Relaxed structures: BaTiO3/Ba0.5Ca0.5TiO3 on Ba0.5Ca0.5TiO3(001)

Each layer is strained to the substrate's lattice, and an alloy is one ordered cell. In a superlattice, the layers' middles were held while the interfaces relaxed.

Bulk BaTiO3, strained in its (001) plane, started from a⁻a⁻c⁻ tilts (BaTiO3), relaxed in r2SCAN:
{"group": "P4/mmm", "cell": {"a": 3.907, "c": 4.061}, "sites": [["Ba", "1d", 0.5, 0.5, 0.5], ["O", "1b", 0, 0, 0.5], ["O", "2f", 0, 0.5, 0], ["Ti", "1a", 0, 0, 0]]}

A superlattice of the two layers (18 Ba, 6 Ca, 72 O and 24 Ti atoms), relaxed in r2SCAN:
120
Lattice="5.525 0 0 0 5.525 0 0 0 47.9843" pbc="T T T"
O 4.14 1.432 0.02
Ti 2.79 2.72 -0.002
O 1.341 4.157 0.018
O 4.141 4.158 0.047
Ti 0.03 5.483 -0.001
O 0.037 0.131 1.964
Ca 0.118 2.634 2.014
O 2.64 2.731 1.965
Ba 2.784 5.503 1.955
O 4.201 4.092 3.817
O 4.132 1.398 3.923
Ti 2.811 2.728 3.924
O 1.37 4.16 3.924
Ti 0.03 5.469 3.925
O 1.292 1.475 4.038
Ba 2.757 0.005 5.885
O 2.89 2.833 5.891
Ca 5.515 2.761 5.905
O 5.455 5.405 5.891
O 1.302 1.461 7.691
Ti 0 0 7.849
O 4.135 1.372 7.85
Ti 2.763 2.763 7.849
O 1.39 4.153 7.849
O 4.223 4.064 8.007
O 0.081 0.159 9.812
Ca 0.047 2.716 9.812
O 2.603 2.682 9.812
Ba 2.776 5.511 9.812
O 4.223 4.064 11.616
Ti 0 0 11.774
O 4.135 1.372 11.774
Ti 2.763 2.763 11.774
O 1.39 4.153 11.774
O 1.302 1.461 11.932
Ba 2.749 0.014 13.736
O 2.922 2.843 13.736
Ca 5.478 2.809 13.736
O 5.444 5.366 13.736
O 1.362 1.447 15.591
O 4.198 1.394 15.694
Ti 2.693 2.755 15.701
O 1.424 4.151 15.707
Ti 5.465 5.499 15.711
O 4.247 4.086 15.832
O 0.048 0.136 17.68
Ca 5.333 2.643 17.683
O 2.788 2.712 17.676
Ba 2.737 5.507 17.677
O 4.236 4.103 19.582
O 1.409 4.157 19.645
Ti 5.471 5.483 19.646
O 4.191 1.415 19.655
O 1.355 1.454 19.713
Ti 2.673 2.735 19.651
O 5.513 0.021 21.619
Ca 5.354 2.638 21.588
O 2.881 2.787 21.62
Ba 2.736 5.512 21.625
O 1.398 1.42 23.551
O 4.199 1.414 23.57
Ti 2.705 2.747 23.591
O 4.193 4.147 23.593
O 1.408 4.151 23.581
Ti 5.474 5.495 23.589
O 0.014 0.009 25.634
O 2.769 2.759 25.63
Ba 5.513 2.759 25.623
Ba 2.753 5.523 25.634
O 1.408 1.386 27.668
O 4.168 1.382 27.665
Ti 2.726 2.758 27.666
O 1.408 4.146 27.665
O 4.169 4.15 27.662
Ti 5.49 5.522 27.664
O 0.004 0 29.703
Ba 2.758 0 29.704
O 2.768 2.764 29.703
Ba 5.521 2.763 29.703
Ti 0 0 31.739
O 1.381 1.381 31.739
O 4.144 1.381 31.739
Ti 2.763 2.763 31.739
O 1.381 4.144 31.739
O 4.144 4.144 31.739
O 0 0 33.77
Ba 2.763 0 33.77
Ba 0 2.763 33.77
O 2.762 2.763 33.77
Ti 0 0 35.8
O 1.381 1.381 35.8
O 4.144 1.381 35.8
Ti 2.763 2.763 35.8
O 1.381 4.144 35.8
O 4.144 4.144 35.8
O 0 0 37.831
Ba 2.762 0 37.831
Ba 0 2.762 37.831
O 2.763 2.762 37.831
O 1.382 1.411 39.861
O 4.14 1.412 39.862
Ti 2.762 2.721 39.863
O 1.378 4.175 39.862
O 4.145 4.174 39.862
Ti 0 5.483 39.863
O 0 0.013 41.891
O 2.76 2.773 41.892
Ba 5.523 2.754 41.893
Ba 2.761 5.516 41.891
O 1.383 1.413 43.928
O 4.138 1.413 43.923
Ti 2.762 2.721 43.923
O 1.378 4.178 43.923
O 4.144 4.177 43.917
Ti 5.523 5.481 43.923
O 5.512 0.006 45.95
O 2.765 2.783 45.949
Ba 2.764 5.517 45.95
Ba 0.003 2.753 45.961
O 1.354 1.42 47.962
